Relaxed point defects in BaZn3O4 (P3121)

Each is one defect in a periodic cell, named by the atoms that it adds and removes. Nearby atoms may have rearranged, and its site needn't be the most stable one. Unless it was free, the lattice is the bulk crystal's, which may come from another functional.

Ba in place of one O atom (Ba13O47Zn36, charge +2), loosely relaxed in r2SCAN+rVV10:
96
Lattice="10.8018 0 0 5.4009 9.3546 0 0 0 13.0345" pbc="T T T"
Ba 9.818 7.597 0.013
O 4.327 2.667 0.601
O 9.684 2.691 0.642
O 12.438 7.348 0.672
O 7.003 7.369 0.692
Zn 7.496 9.226 1.013
Zn 4.848 4.483 1.121
Zn 10.194 4.498 1.105
Zn 12.91 9.168 1.137
O 1.225 1.301 1.973
Zn 4.512 1.437 2.035
Zn 10.07 1.43 2.063
O 3.802 5.732 2.116
O 9.222 5.841 2.067
Zn 7.264 6.01 2.105
O 6.532 1.088 2.209
O 6.553 4.181 2.23
Zn 12.656 6.122 2.195
O 14.866 8.872 2.233
O 11.833 4.341 2.309
O 9.148 8.983 2.34
Zn 9.869 7.342 3.111
Zn 7.376 2.718 3.2
Zn 1.816 2.849 3.192
Zn 4.571 7.176 3.164
O 3.554 2.212 3.743
O 9.272 2.228 3.701
O 6.384 6.732 3.721
O 11.745 7.126 3.691
Ba 6.966 9.202 4.103
Ba 10.061 4.654 4.341
Ba 13.491 9.307 4.296
Ba 4.862 4.426 4.433
Ba 5.101 0.389 4.777
O 6.625 2.368 4.96
O 14.539 6.951 5.012
O 9.059 7.192 5.004
O 11.86 2.545 5.093
Zn 12.679 6.589 5.382
Zn 7.234 6.526 5.514
Zn 10.059 1.946 5.614
Zn 2.925 2.003 5.819
O 11.598 5.372 6.428
O 9.336 0.38 6.518
O 6.515 5.036 6.511
Zn 10.196 7.277 6.541
Zn 7.315 3.223 6.555
Zn 4.634 7.865 6.581
O 6.575 8.117 6.573
O 11.906 8.257 6.554
O 9.293 3.448 6.684
O 3.52 3.728 6.712
Zn 12.316 3.643 6.884
Zn 2.211 0.233 7.362
Zn 7.529 0.187 7.596
Zn 4.781 4.887 7.613
Zn 10.006 4.77 7.822
O 7.016 1.998 8.068
O 1.49 2.103 8.075
O 4.287 6.708 8.097
O 9.648 6.62 8.213
Ba 4.397 1.863 8.68
Ba 7.049 6.512 8.748
Ba 9.795 1.688 8.823
Ba 12.486 6.482 8.757
O 8.277 9.058 9.225
O 5.587 4.309 9.345
O 11.006 4.333 9.428
O 13.646 8.949 9.358
Zn 6.953 2.989 9.807
Zn 15.019 7.648 9.848
Zn 12.326 2.961 9.859
Zn 9.583 7.745 9.871
Zn 1.688 0.029 10.808
O 3.214 3.093 10.761
O 8.604 3.118 10.791
O 5.888 7.811 10.792
O 11.274 7.788 10.797
Zn 7.061 0.013 10.89
O 5.898 1.601 10.92
Zn 4.389 4.686 10.873
Zn 9.744 4.728 10.921
O 11.32 1.607 11.025
O 8.587 6.335 10.988
O 13.983 6.254 10.963
Zn 4.231 1.71 11.865
Zn 12.332 6.417 11.935
Zn 9.644 1.722 11.951
Zn 6.935 6.428 11.952
O 2.924 0.358 12.333
O 8.286 0.385 12.425
O 5.603 5.068 12.403
O 10.978 5.1 12.42
Ba 7.089 2.877 13
Ba 1.74 3.012 13.005
Ba 4.389 7.552 13.009

Ba in place of one O atom (Ba13O47Zn36, charge +4), loosely relaxed in r2SCAN+rVV10:
96
Lattice="10.8018 0 0 5.4009 9.3546 0 0 0 13.0345" pbc="T T T"
Ba 7.07 2.882 0.076
Ba 1.729 2.896 0.157
O 9.737 2.694 0.649
O 12.373 7.341 0.638
O 4.314 2.683 0.67
O 6.954 7.367 0.67
Zn 10.217 4.545 1.03
Zn 4.8 4.539 1.083
Zn 7.435 9.187 1.1
Zn 12.879 9.171 1.117
O 9.281 5.927 1.98
O 1.125 1.203 2.132
O 6.531 1.167 2.128
Zn 9.961 1.424 2.146
O 3.838 5.879 2.069
Zn 7.308 6.094 2.132
Zn 4.571 1.447 2.194
Zn 12.679 6.119 2.168
O 9.157 9.003 2.237
O 14.616 8.96 2.231
O 6.512 4.291 2.274
O 11.869 4.306 2.334
Zn 4.578 7.445 3.147
Zn 9.951 7.496 3.108
Zn 7.193 2.765 3.23
Zn 1.761 2.765 3.264
O 3.588 2.291 3.735
O 9.047 2.286 3.702
O 6.381 6.911 3.686
O 11.745 7.046 3.689
Ba 10.027 4.709 4.224
Ba 7.449 9.263 4.248
Ba 7.585 0.028 4.302
Ba 4.785 4.651 4.277
O 9.036 7.067 4.939
O 6.342 2.35 4.997
O 14.552 7.07 4.955
O 11.75 2.329 5.165
Zn 12.746 6.596 5.343
Zn 4.528 1.84 5.415
Zn 7.172 6.465 5.436
Zn 9.788 1.987 5.472
Zn 12.78 3.701 6.013
Zn 10.377 7.88 6.007
O 11.771 5.246 6.314
O 3.844 0.322 6.378
Zn 7.186 3.245 6.534
O 6.394 5.032 6.459
Zn 4.603 7.847 6.53
O 9.464 0.437 6.611
O 9.174 3.539 6.606
O 12.13 8.189 6.551
O 3.694 3.382 6.671
O 6.664 8.025 6.656
Zn 8.469 8.206 7.404
Ba 1.228 1.013 7.535
Zn 4.663 4.835 7.546
Zn 10.1 4.975 7.469
Zn 7.574 0.209 7.577
O 9.646 6.805 7.98
O 6.923 2.02 8.081
O 4.27 6.678 8.052
Ba 4.422 1.699 8.716
Ba 12.457 6.523 8.676
Ba 9.378 2.089 8.887
Ba 6.94 6.21 8.869
O 10.865 4.352 9.243
O 8.2 8.986 9.244
O 5.371 4.219 9.314
O 13.661 9.038 9.349
Zn 14.99 7.699 9.805
Zn 9.56 7.683 9.892
Zn 6.712 3.017 9.973
Zn 12.12 3.369 10.242
O 11.26 7.786 10.747
O 11.219 1.662 10.807
O 3.087 3.093 10.763
O 5.863 7.788 10.756
Zn 1.595 0.013 10.889
Zn 7.05 0.006 10.896
O 8.412 3.259 10.871
Zn 4.262 4.703 10.888
Zn 9.664 4.769 10.908
O 13.94 6.304 10.903
O 5.814 1.567 10.982
O 8.552 6.358 10.991
Zn 12.306 6.422 11.91
Zn 4.173 1.747 11.953
Zn 9.637 1.745 11.973
Zn 6.893 6.422 11.989
O 5.565 5.041 12.344
O 11.061 4.951 12.264
O 2.797 0.418 12.37
O 8.271 0.421 12.391
Ba 15.142 7.593 13.002
Ba 9.794 7.687 13.019

Ba in place of one O atom (Ba13O47Zn36, charge +3, atomic moments summing to 0.6 μB), loosely relaxed in r2SCAN+rVV10:
96
Lattice="10.8018 0 0 5.4009 9.3546 0 0 0 13.0345" pbc="T T T"
Ba 9.825 7.599 0.012
O 4.331 2.658 0.613
O 9.691 2.695 0.637
O 12.442 7.349 0.671
O 7.005 7.365 0.692
Zn 7.497 9.218 1.016
Zn 4.854 4.481 1.115
Zn 10.189 4.508 1.085
Zn 12.915 9.168 1.138
O 1.219 1.297 1.965
Zn 4.536 1.406 2.017
Zn 10.058 1.432 2.056
O 3.81 5.731 2.116
O 9.229 5.852 2.067
Zn 7.268 6.013 2.108
O 6.534 1.07 2.237
O 6.56 4.182 2.235
Zn 12.663 6.125 2.191
O 14.872 8.873 2.233
O 11.826 4.35 2.297
O 9.146 8.992 2.363
Zn 1.793 2.846 3.145
Zn 9.883 7.351 3.113
Zn 7.37 2.714 3.208
Zn 4.574 7.182 3.155
O 9.268 2.227 3.706
O 6.391 6.744 3.73
O 11.752 7.13 3.694
O 3.527 2.219 3.762
Ba 6.958 9.204 4.082
Ba 10.056 4.655 4.326
Ba 13.491 9.297 4.301
Ba 4.889 4.455 4.411
Ba 5.082 0.386 4.807
O 6.606 2.366 4.968
O 14.555 6.952 5.013
O 9.06 7.217 5.018
O 11.851 2.528 5.095
Zn 12.697 6.586 5.373
Zn 7.249 6.537 5.521
Zn 10.035 1.948 5.609
Zn 2.917 2.2 5.692
O 11.595 5.381 6.417
O 9.352 0.377 6.524
O 6.523 5.048 6.506
Zn 10.236 7.225 6.532
Zn 7.311 3.223 6.555
Zn 4.633 7.865 6.58
O 6.599 8.163 6.572
O 11.909 8.258 6.55
O 9.293 3.454 6.679
O 3.501 3.744 6.732
Zn 12.274 3.667 6.923
Zn 1.959 0.231 7.565
Zn 7.539 0.175 7.597
Zn 4.793 4.896 7.611
Zn 9.977 4.782 7.822
O 1.523 2.069 8.037
O 7.023 1.991 8.064
O 4.308 6.715 8.096
O 9.646 6.626 8.215
Ba 4.414 1.834 8.655
Ba 9.767 1.707 8.828
Ba 7.056 6.473 8.767
Ba 12.496 6.488 8.761
O 5.576 4.286 9.33
O 8.267 9.063 9.252
O 11.027 4.296 9.386
O 13.658 8.95 9.361
Zn 6.945 2.981 9.812
Zn 12.337 2.941 9.868
Zn 15.028 7.649 9.854
Zn 9.584 7.741 9.878
O 3.231 3.067 10.733
O 8.602 3.119 10.788
O 5.899 7.793 10.795
O 11.278 7.789 10.793
Zn 1.679 0.009 10.857
Zn 7.067 0.01 10.895
O 5.896 1.595 10.907
Zn 4.389 4.678 10.866
Zn 9.76 4.712 10.909
O 11.319 1.601 11.007
O 13.989 6.247 10.957
O 8.598 6.323 10.986
Zn 4.242 1.705 11.868
Zn 12.34 6.421 11.936
Zn 9.65 1.722 11.954
Zn 6.947 6.409 11.961
O 2.931 0.36 12.347
O 8.29 0.389 12.429
O 5.606 5.055 12.396
O 10.986 5.097 12.4
Ba 7.093 2.873 13.005
Ba 1.747 3.019 12.992
Ba 4.39 7.548 13.003

Zn in place of one O atom (Ba12O47Zn37, charge +2), loosely relaxed in r2SCAN+rVV10:
96
Lattice="10.8018 0 0 5.4009 9.3546 0 0 0 13.0345" pbc="T T T"
Ba 9.806 7.65 0.018
O 9.676 2.741 0.65
O 4.292 2.71 0.652
O 6.982 7.409 0.654
O 12.403 7.4 0.657
Zn 4.782 4.546 1.103
Zn 10.166 4.578 1.096
Zn 7.476 9.244 1.094
Zn 12.897 9.236 1.092
O 1.129 1.285 2.041
O 6.525 1.232 2.067
Zn 9.961 1.477 2.142
O 3.842 5.919 2.085
O 9.24 5.956 2.109
Zn 7.272 6.159 2.149
Zn 4.556 1.47 2.175
O 6.506 4.34 2.237
Zn 12.672 6.149 2.153
O 11.842 4.36 2.269
O 9.137 9.023 2.314
O 14.605 9.006 2.256
Zn 7.19 2.809 3.187
Zn 1.803 2.875 3.196
Zn 4.529 7.49 3.187
Zn 9.915 7.528 3.221
O 9.013 2.272 3.703
O 3.606 2.391 3.669
O 6.371 7.004 3.721
O 11.719 6.996 3.702
Ba 7.463 0.032 4.301
Ba 1.878 0.086 4.26
Ba 10.015 4.614 4.266
Ba 4.805 4.725 4.317
O 6.326 2.456 4.954
O 11.679 2.465 4.972
O 14.47 7.094 4.972
O 9.105 7.273 5.143
Zn 12.72 6.484 5.307
Zn 4.457 1.994 5.399
Zn 9.87 1.871 5.483
Zn 7.193 6.646 5.493
Zn 9.924 9.096 6.055
O 9.124 0.362 6.436
O 6.525 5.096 6.427
O 11.737 5.208 6.376
Zn 7.243 3.233 6.518
Zn 12.625 3.274 6.472
Zn 10.345 6.746 6.529
Zn 15.347 7.932 6.542
O 9.22 3.41 6.625
O 3.772 3.532 6.57
O 6.533 8.209 6.609
O 11.677 8.242 6.598
Zn 4.796 4.864 7.544
Zn 7.423 0.153 7.588
Zn 1.925 0.154 7.701
Zn 10.092 4.54 7.828
O 1.58 2.008 8.008
O 6.97 1.995 8.038
O 4.287 6.685 8.031
O 9.67 6.419 8.25
Ba 4.37 1.83 8.705
Ba 7.055 6.405 8.738
Ba 9.748 1.626 8.761
Ba 12.53 6.35 8.77
O 5.55 4.284 9.309
O 13.615 8.906 9.31
O 8.3 8.981 9.303
O 11.038 4.23 9.446
Zn 12.331 2.867 9.844
Zn 6.924 2.964 9.792
Zn 15.013 7.622 9.81
Zn 9.613 7.633 9.855
O 8.596 3.102 10.732
O 5.884 7.779 10.744
O 3.197 3.085 10.766
O 11.291 7.765 10.764
Zn 7.045 0.011 10.866
O 5.873 1.605 10.931
Zn 4.374 4.68 10.869
Zn 9.757 4.694 10.918
Zn 7.08 9.332 10.901
O 11.286 1.554 10.981
O 8.58 6.291 10.998
O 13.988 6.267 10.967
Zn 4.233 1.747 11.94
Zn 9.627 1.765 11.948
Zn 6.921 6.426 11.952
Zn 12.332 6.441 11.95
O 2.89 0.403 12.384
O 8.277 0.419 12.368
O 5.572 5.093 12.384
O 10.977 5.114 12.408
Ba 7.077 2.945 13.002
Ba 12.493 2.981 13.021
Ba 15.18 7.635 13.017

Zn in place of one O atom (Ba12O47Zn37, charge +4), loosely relaxed in r2SCAN+rVV10:
96
Lattice="10.8018 0 0 5.4009 9.3546 0 0 0 13.0345" pbc="T T T"
Ba 7.079 2.93 0.022
Ba 12.475 2.902 0.017
O 12.385 7.374 0.645
O 4.261 2.708 0.688
O 9.731 2.689 0.652
O 6.981 7.396 0.686
Zn 10.193 4.545 1.025
Zn 4.807 4.553 1.085
Zn 7.475 9.22 1.091
Zn 12.9 9.208 1.102
O 9.276 5.912 2.003
O 6.572 1.221 2.103
O 1.194 1.26 2.141
O 3.864 5.899 2.082
Zn 4.631 1.445 2.16
Zn 10.01 1.437 2.158
Zn 7.3 6.118 2.151
Zn 12.713 6.146 2.151
O 9.218 9.01 2.225
O 6.515 4.312 2.268
O 11.911 4.315 2.287
O 14.625 8.993 2.255
Zn 2.051 2.863 2.986
Zn 9.955 7.475 3.115
Zn 7.228 2.799 3.217
Zn 4.59 7.481 3.165
O 9.076 2.295 3.708
O 6.39 6.976 3.712
O 11.743 6.997 3.671
O 3.644 2.28 3.762
Ba 10.107 4.702 4.221
Ba 7.584 9.316 4.239
Ba 4.791 4.678 4.298
Ba 12.896 9.347 4.295
O 9.053 7.036 4.924
O 14.462 7.027 4.909
O 6.385 2.39 4.997
Zn 7.235 6.477 5.426
Zn 12.653 6.526 5.352
Zn 4.587 1.89 5.485
Zn 9.595 2.057 5.529
O 11.627 2.01 5.808
Zn 10.275 7.832 6.203
Zn 12.72 3.459 6.35
O 11.798 5.117 6.35
O 3.979 0.299 6.354
O 9.357 0.336 6.538
O 6.391 5.097 6.459
Zn 15.176 7.657 6.542
Zn 7.155 3.29 6.579
O 9.111 3.612 6.622
O 12.126 8.117 6.576
Zn 0.516 0.413 6.69
O 3.764 3.416 6.652
O 6.592 8.047 6.701
Zn 10.069 5.03 7.483
Zn 8.276 8.623 7.532
Zn 7.472 0.185 7.623
Zn 4.715 4.811 7.597
O 9.552 6.891 7.927
O 6.957 2.002 8.067
O 4.263 6.635 8.122
Ba 4.316 1.752 8.735
Ba 12.469 6.494 8.705
Ba 9.626 1.962 8.793
Ba 6.976 6.266 8.861
O 10.871 4.371 9.234
O 5.459 4.214 9.335
O 8.261 9.016 9.385
O 13.675 9.044 9.351
Zn 6.815 2.935 9.876
Zn 9.601 7.649 9.86
Zn 14.989 7.711 9.85
Zn 12.166 3.348 10.13
O 3.106 3.137 10.747
O 11.287 7.771 10.743
O 8.511 3.147 10.785
O 5.869 7.81 10.776
Zn 7.04 0.018 10.885
Zn 1.583 0.06 10.865
O 11.248 1.715 10.873
Zn 4.327 4.715 10.889
Zn 9.674 4.726 10.892
O 13.964 6.297 10.929
O 5.814 1.582 10.973
O 8.566 6.323 10.979
Zn 9.606 1.745 11.941
Zn 12.329 6.429 11.93
Zn 4.184 1.752 11.958
Zn 6.916 6.465 11.987
O 11.022 5.013 12.294
O 2.807 0.437 12.373
O 8.266 0.416 12.382
O 5.589 5.079 12.365
Ba 15.166 7.61 13.021
Ba 9.799 7.674 13.001

Zn in place of one O atom (Ba12O47Zn37, charge +3, atomic moments summing to 0.6 μB), loosely relaxed in r2SCAN+rVV10:
96
Lattice="10.8018 0 0 5.4009 9.3546 0 0 0 13.0345" pbc="T T T"
Ba 7.068 2.911 0.032
Ba 1.732 2.893 0.138
O 4.319 2.697 0.654
O 9.715 2.684 0.675
O 12.382 7.336 0.658
O 6.986 7.37 0.667
Zn 4.803 4.549 1.081
Zn 10.2 4.525 1.074
Zn 7.476 9.192 1.081
Zn 12.868 9.177 1.118
O 9.273 5.914 2.019
O 1.135 1.176 2.132
O 6.536 1.194 2.114
O 3.85 5.893 2.073
Zn 7.297 6.109 2.149
Zn 9.964 1.415 2.167
Zn 4.583 1.46 2.166
Zn 12.696 6.094 2.172
O 9.235 8.985 2.196
O 6.488 4.314 2.261
O 14.58 8.972 2.268
O 11.877 4.274 2.354
Zn 9.981 7.472 3.123
Zn 7.168 2.798 3.216
Zn 4.555 7.473 3.19
Zn 1.78 2.735 3.261
O 3.601 2.274 3.731
O 9.01 2.321 3.666
O 6.364 6.944 3.7
O 11.758 6.979 3.696
Ba 7.608 9.233 4.185
Ba 4.75 4.67 4.291
Ba 10.076 4.7 4.271
Ba 12.878 9.352 4.333
O 9.059 7.046 4.936
O 6.354 2.398 5.005
O 14.468 7.049 4.958
O 11.682 2.164 5.168
Zn 4.537 1.889 5.444
Zn 9.625 2.056 5.449
Zn 7.225 6.508 5.431
Zn 12.659 6.533 5.407
Zn 12.681 3.38 6.328
Zn 10.213 7.833 6.308
O 3.978 0.312 6.375
O 6.412 5.1 6.449
O 11.816 5.092 6.383
O 9.454 0.424 6.526
Zn 4.514 7.797 6.518
Zn 7.178 3.285 6.565
O 3.748 3.436 6.637
O 9.152 3.564 6.633
O 12.102 8.128 6.6
O 6.562 8.208 6.563
Zn 0.686 0.802 6.711
Zn 10.099 4.979 7.524
Zn 7.492 0.187 7.621
Zn 4.715 4.842 7.566
Zn 8.112 8.84 7.557
O 9.572 6.83 7.949
O 6.963 2.005 8.065
O 4.302 6.68 8.075
Ba 4.307 1.805 8.724
Ba 12.495 6.47 8.695
Ba 9.629 1.919 8.837
Ba 7.01 6.317 8.806
O 5.48 4.247 9.318
O 10.888 4.351 9.281
O 13.679 9.02 9.347
O 8.317 9.003 9.417
Zn 9.639 7.614 9.828
Zn 15.017 7.698 9.829
Zn 6.825 2.949 9.871
Zn 12.175 3.294 10.163
O 11.311 7.743 10.744
O 3.125 3.13 10.778
O 8.504 3.147 10.819
O 5.887 7.809 10.766
Zn 7.05 0.001 10.883
Zn 1.607 0.064 10.868
O 5.828 1.57 10.95
O 11.258 1.698 10.943
Zn 4.339 4.71 10.883
Zn 9.693 4.709 10.916
O 13.98 6.297 10.927
O 8.571 6.3 10.956
Zn 4.192 1.737 11.939
Zn 12.337 6.401 11.931
Zn 9.611 1.743 11.978
Zn 6.921 6.449 11.96
O 11.04 4.982 12.328
O 2.828 0.421 12.38
O 8.259 0.402 12.399
O 5.593 5.075 12.36
Ba 9.796 7.639 12.979
Ba 15.176 7.603 13.023
